Relaxed surfaces of YPaAs2 (P4/nmm)

Miller indices refer to the conventional cell with roughly a = 4.1 Å, c = 11.6 Å. A slab's termination, or an adsorbate's site, needn't be the most stable one. Unless it was free, the lattice is the bulk crystal's, which may come from another functional.

A (001) slab (8 As, 4 Pa and 4 Y atoms), relaxed in r2SCAN:
16
Lattice="4.1005 0 0 0 4.1005 0 0 0 35.8591" pbc="T T F"
As 3.075 3.075 7.72
Y 1.025 1.025 7.863
As 1.025 1.025 10.662
Pa 3.075 3.075 10.678
Pa 1.025 1.025 13.568
As 3.075 3.075 13.609
As 1.025 1.025 16.454
Y 3.075 3.075 16.512
Y 1.025 1.025 19.348
As 3.075 3.075 19.405
As 1.025 1.025 22.25
Pa 3.075 3.075 22.292
Pa 1.025 1.025 25.181
As 3.075 3.075 25.198
Y 3.075 3.075 27.995
As 1.025 1.025 28.138

A (001) slab with H added as an adsorbate (32 As, 1 H, 16 Pa and 16 Y atoms, net moment 0.1 μB), relaxed in r2SCAN with the first 32 atoms held:
65
Lattice="8.201 0 0 0 8.201 0 0 0 35.8591" pbc="T T F"
As 3.075 3.075 6.47
As 7.176 3.075 6.47
As 3.075 7.176 6.47
As 7.176 7.176 6.47
Y 1.025 1.025 6.613
Y 5.126 1.025 6.613
Y 1.025 5.126 6.613
Y 5.126 5.126 6.613
As 1.025 1.025 9.412
As 5.126 1.025 9.412
Pa 3.075 3.075 9.428
Pa 7.176 3.075 9.428
As 1.025 5.126 9.412
As 5.126 5.126 9.412
Pa 3.075 7.176 9.428
Pa 7.176 7.176 9.428
Pa 1.025 1.025 12.318
Pa 5.126 1.025 12.318
Pa 1.025 5.126 12.318
Pa 5.126 5.126 12.318
As 3.075 3.075 12.359
As 7.176 3.075 12.359
As 3.075 7.176 12.359
As 7.176 7.176 12.359
As 1.025 1.025 15.204
As 5.126 1.025 15.204
As 1.025 5.126 15.204
As 5.126 5.126 15.204
Y 3.075 3.075 15.262
Y 7.176 3.075 15.262
Y 3.075 7.176 15.262
Y 7.176 7.176 15.262
Y 1.027 1.027 18.103
Y 5.124 1.027 18.103
Y 1.027 5.124 18.103
Y 5.124 5.124 18.103
As 7.176 7.176 18.15
As 3.075 3.075 18.153
As 7.176 3.075 18.156
As 3.075 7.176 18.156
As 1.024 1.024 20.998
As 5.127 1.024 20.998
Pa 3.075 3.075 21.048
Pa 7.176 3.075 21.047
As 1.024 5.127 20.998
As 5.127 5.127 20.998
Pa 3.075 7.176 21.047
Pa 7.176 7.176 21.036
Pa 1.033 1.033 23.933
Pa 5.118 1.033 23.933
Pa 1.033 5.118 23.933
Pa 5.118 5.118 23.933
As 7.176 7.176 23.945
As 3.075 3.075 24.012
As 7.176 3.075 23.969
As 3.075 7.176 23.969
As 1.007 1.007 26.83
As 5.144 1.007 26.83
Y 7.176 3.075 26.785
As 1.007 5.144 26.83
As 5.144 5.144 26.83
Y 3.075 7.176 26.785
Y 7.176 7.176 26.766
Y 3.075 3.075 27.101
H 3.075 3.075 29.094

A (001) slab with H added as an adsorbate (32 As, 1 H, 16 Pa and 16 Y atoms, net moment 0.4 μB), relaxed in r2SCAN with the first 32 atoms held:
65
Lattice="8.201 0 0 0 8.201 0 0 0 35.8591" pbc="T T F"
As 3.075 3.075 6.47
As 7.176 3.075 6.47
As 3.075 7.176 6.47
As 7.176 7.176 6.47
Y 1.025 1.025 6.613
Y 5.126 1.025 6.613
Y 1.025 5.126 6.613
Y 5.126 5.126 6.613
As 1.025 1.025 9.412
As 5.126 1.025 9.412
Pa 3.075 3.075 9.428
Pa 7.176 3.075 9.428
As 1.025 5.126 9.412
As 5.126 5.126 9.412
Pa 3.075 7.176 9.428
Pa 7.176 7.176 9.428
Pa 1.025 1.025 12.318
Pa 5.126 1.025 12.318
Pa 1.025 5.126 12.318
Pa 5.126 5.126 12.318
As 3.075 3.075 12.359
As 7.176 3.075 12.359
As 3.075 7.176 12.359
As 7.176 7.176 12.359
As 1.025 1.025 15.204
As 5.126 1.025 15.204
As 1.025 5.126 15.204
As 5.126 5.126 15.204
Y 3.075 3.075 15.262
Y 7.176 3.075 15.262
Y 3.075 7.176 15.262
Y 7.176 7.176 15.262
Y 1.03 1.025 18.096
Y 5.121 1.025 18.096
As 7.176 3.075 18.145
Y 1.03 5.126 18.105
Y 5.121 5.126 18.105
As 7.176 7.176 18.145
As 3.075 3.077 18.16
As 3.075 7.174 18.16
As 1.024 1.025 20.977
As 5.127 1.025 20.977
Pa 7.176 3.078 21.025
As 1.024 5.126 21.008
As 5.126 5.126 21.008
Pa 7.176 7.173 21.025
Pa 3.075 3.076 21.061
Pa 3.075 7.175 21.061
Pa 1.02 1.025 23.896
Pa 5.131 1.025 23.896
As 7.176 3.089 23.919
Pa 1.047 5.126 23.946
Pa 5.104 5.126 23.946
As 7.176 7.162 23.919
As 3.075 3.065 24.025
As 3.075 7.186 24.025
As 0.861 1.025 26.715
As 5.29 1.025 26.715
Y 7.176 3.148 26.718
Y 7.176 7.103 26.718
Y 3.075 2.892 26.928
As 1.089 5.126 26.888
As 5.062 5.126 26.888
Y 3.075 7.359 26.928
H 3.075 1.025 28.159

A (001) slab with H added as an adsorbate (32 As, 1 H, 16 Pa and 16 Y atoms, net moment 0.6 μB), relaxed in r2SCAN with the first 32 atoms held:
65
Lattice="8.201 0 0 0 8.201 0 0 0 35.8591" pbc="T T F"
As 3.075 3.075 6.47
As 7.176 3.075 6.47
As 3.075 7.176 6.47
As 7.176 7.176 6.47
Y 1.025 1.025 6.613
Y 5.126 1.025 6.613
Y 1.025 5.126 6.613
Y 5.126 5.126 6.613
As 1.025 1.025 9.412
As 5.126 1.025 9.412
Pa 3.075 3.075 9.428
Pa 7.176 3.075 9.428
As 1.025 5.126 9.412
As 5.126 5.126 9.412
Pa 3.075 7.176 9.428
Pa 7.176 7.176 9.428
Pa 1.025 1.025 12.318
Pa 5.126 1.025 12.318
Pa 1.025 5.126 12.318
Pa 5.126 5.126 12.318
As 3.075 3.075 12.359
As 7.176 3.075 12.359
As 3.075 7.176 12.359
As 7.176 7.176 12.359
As 1.025 1.025 15.204
As 5.126 1.025 15.204
As 1.025 5.126 15.204
As 5.126 5.126 15.204
Y 3.075 3.075 15.262
Y 7.176 3.075 15.262
Y 3.075 7.176 15.262
Y 7.176 7.176 15.262
Y 1.029 1.025 18.091
Y 5.128 1.025 18.102
Y 1.028 5.126 18.099
Y 5.128 5.126 18.097
As 3.079 3.075 18.155
As 7.179 3.075 18.154
As 3.079 7.176 18.155
As 7.179 7.176 18.154
As 1.031 1.025 20.987
As 5.127 1.025 21.014
Pa 3.079 3.078 21.045
Pa 7.178 3.076 21.04
As 1.028 5.126 21.003
As 5.129 5.126 20.999
Pa 3.079 7.174 21.045
Pa 7.178 7.175 21.04
Pa 1.014 1.025 23.906
As 3.078 3.078 23.947
As 7.178 3.082 23.939
Pa 1.033 5.126 23.936
Pa 5.131 5.126 23.928
As 3.078 7.173 23.947
As 7.178 7.169 23.939
Pa 5.128 1.025 23.962
Y 3.147 3.131 26.736
Y 7.187 3.081 26.721
Y 3.147 7.12 26.736
Y 7.187 7.17 26.721
As 1.161 1.025 26.902
As 5.143 1.025 26.917
As 1.051 5.126 26.904
As 5.184 5.126 26.909
H 8.014 1.025 27.799

A (001) slab (32 As, 16 Pa and 16 Y atoms, net moment 0.4 μB), relaxed in r2SCAN with the first 32 atoms held:
64
Lattice="8.201 0 0 0 8.201 0 0 0 35.8591" pbc="T T F"
As 3.075 3.075 6.47
As 7.176 3.075 6.47
As 3.075 7.176 6.47
As 7.176 7.176 6.47
Y 1.025 1.025 6.613
Y 5.126 1.025 6.613
Y 1.025 5.126 6.613
Y 5.126 5.126 6.613
As 1.025 1.025 9.412
As 5.126 1.025 9.412
Pa 3.075 3.075 9.428
Pa 7.176 3.075 9.428
As 1.025 5.126 9.412
As 5.126 5.126 9.412
Pa 3.075 7.176 9.428
Pa 7.176 7.176 9.428
Pa 1.025 1.025 12.318
Pa 5.126 1.025 12.318
Pa 1.025 5.126 12.318
Pa 5.126 5.126 12.318
As 3.075 3.075 12.359
As 7.176 3.075 12.359
As 3.075 7.176 12.359
As 7.176 7.176 12.359
As 1.025 1.025 15.204
As 5.126 1.025 15.204
As 1.025 5.126 15.204
As 5.126 5.126 15.204
Y 3.075 3.075 15.262
Y 7.176 3.075 15.262
Y 3.075 7.176 15.262
Y 7.176 7.176 15.262
Y 1.025 1.025 18.099
Y 5.126 1.025 18.099
Y 1.025 5.126 18.099
Y 5.126 5.126 18.099
As 3.075 3.075 18.156
As 7.176 3.075 18.158
As 3.075 7.176 18.158
As 7.176 7.176 18.156
As 1.025 1.025 21.001
As 5.126 1.025 21.001
Pa 3.075 3.075 21.045
Pa 7.176 3.075 21.045
As 1.025 5.126 21.001
As 5.126 5.126 21.001
Pa 3.075 7.176 21.045
Pa 7.176 7.176 21.042
Pa 1.025 1.025 23.936
Pa 5.126 1.025 23.936
Pa 1.025 5.126 23.936
Pa 5.126 5.126 23.936
As 3.075 3.075 23.954
As 7.176 3.075 23.958
As 3.075 7.176 23.958
As 7.176 7.176 23.953
Y 3.075 3.075 26.751
Y 7.176 3.075 26.753
Y 3.075 7.176 26.753
Y 7.176 7.176 26.752
As 1.025 1.025 26.893
As 5.126 1.025 26.893
As 1.025 5.126 26.893
As 5.126 5.126 26.893

A (001) slab with CO added as an adsorbate (32 As, 1 C, 1 O, 16 Pa and 16 Y atoms, net moment 0.1 μB), relaxed in r2SCAN with the first 32 atoms held:
66
Lattice="8.201 0 0 0 8.201 0 0 0 35.8591" pbc="T T F"
As 3.075 3.075 6.47
As 7.176 3.075 6.47
As 3.075 7.176 6.47
As 7.176 7.176 6.47
Y 1.025 1.025 6.613
Y 5.126 1.025 6.613
Y 1.025 5.126 6.613
Y 5.126 5.126 6.613
As 1.025 1.025 9.412
As 5.126 1.025 9.412
Pa 3.075 3.075 9.428
Pa 7.176 3.075 9.428
As 1.025 5.126 9.412
As 5.126 5.126 9.412
Pa 3.075 7.176 9.428
Pa 7.176 7.176 9.428
Pa 1.025 1.025 12.318
Pa 5.126 1.025 12.318
Pa 1.025 5.126 12.318
Pa 5.126 5.126 12.318
As 3.075 3.075 12.359
As 7.176 3.075 12.359
As 3.075 7.176 12.359
As 7.176 7.176 12.359
As 1.025 1.025 15.204
As 5.126 1.025 15.204
As 1.025 5.126 15.204
As 5.126 5.126 15.204
Y 3.075 3.075 15.262
Y 7.176 3.075 15.262
Y 3.075 7.176 15.262
Y 7.176 7.176 15.262
Y 1.025 1.025 18.1
Y 5.126 1.025 18.1
Y 1.025 5.126 18.1
Y 5.126 5.126 18.1
As 3.075 3.075 18.152
As 7.176 3.075 18.156
As 3.075 7.176 18.156
As 7.176 7.176 18.155
As 1.024 1.024 21.004
As 5.126 1.024 21.008
Pa 3.075 3.075 21.038
Pa 7.176 3.075 21.046
As 1.024 5.126 21.008
As 5.126 5.126 21.004
Pa 3.075 7.176 21.046
Pa 7.176 7.176 21.045
Pa 1.029 1.029 23.944
Pa 5.122 1.029 23.948
As 3.075 3.075 23.938
Pa 1.029 5.122 23.948
Pa 5.122 5.122 23.944
As 7.176 3.075 23.961
As 3.075 7.176 23.961
As 7.176 7.176 23.956
Y 3.075 3.075 26.78
Y 7.175 3.075 26.762
Y 3.075 7.175 26.762
Y 7.175 7.175 26.76
As 1.018 1.018 26.894
As 5.132 1.018 26.897
As 1.018 5.132 26.897
As 5.132 5.132 26.894
C 3.048 3.048 29.3
O 3.03 3.03 30.431

A (001) slab with CO added as an adsorbate (32 As, 1 C, 1 O, 16 Pa and 16 Y atoms, net moment 0.3 μB), relaxed in r2SCAN with the first 32 atoms held:
66
Lattice="8.201 0 0 0 8.201 0 0 0 35.8591" pbc="T T F"
As 3.075 3.075 6.47
As 7.176 3.075 6.47
As 3.075 7.176 6.47
As 7.176 7.176 6.47
Y 1.025 1.025 6.613
Y 5.126 1.025 6.613
Y 1.025 5.126 6.613
Y 5.126 5.126 6.613
As 1.025 1.025 9.412
As 5.126 1.025 9.412
Pa 3.075 3.075 9.428
Pa 7.176 3.075 9.428
As 1.025 5.126 9.412
As 5.126 5.126 9.412
Pa 3.075 7.176 9.428
Pa 7.176 7.176 9.428
Pa 1.025 1.025 12.318
Pa 5.126 1.025 12.318
Pa 1.025 5.126 12.318
Pa 5.126 5.126 12.318
As 3.075 3.075 12.359
As 7.176 3.075 12.359
As 3.075 7.176 12.359
As 7.176 7.176 12.359
As 1.025 1.025 15.204
As 5.126 1.025 15.204
As 1.025 5.126 15.204
As 5.126 5.126 15.204
Y 3.075 3.075 15.262
Y 7.176 3.075 15.262
Y 3.075 7.176 15.262
Y 7.176 7.176 15.262
Y 1.025 1.025 18.099
Y 5.125 1.025 18.099
Y 1.025 5.125 18.099
Y 5.125 5.125 18.099
As 3.075 3.075 18.156
As 7.176 3.075 18.157
As 3.075 7.176 18.157
As 7.176 7.176 18.151
As 1.026 1.026 21.004
As 5.125 1.026 21.004
Pa 3.075 3.075 21.044
Pa 7.176 3.075 21.044
As 1.026 5.125 21.004
As 5.125 5.125 21.004
Pa 3.075 7.176 21.044
Pa 7.176 7.176 21.034
Pa 1.021 1.021 23.942
Pa 5.129 1.021 23.942
Pa 1.021 5.129 23.942
Pa 5.129 5.129 23.942
As 7.176 7.176 23.93
As 3.075 3.075 23.952
As 7.176 3.075 23.957
As 3.075 7.176 23.957
Y 3.075 3.075 26.757
Y 7.176 3.075 26.758
Y 3.075 7.176 26.758
Y 7.176 7.176 26.772
As 1.031 1.031 26.892
As 5.119 1.031 26.892
As 1.031 5.119 26.892
As 5.119 5.119 26.892
C 7.176 7.176 29.296
O 7.176 7.176 30.428
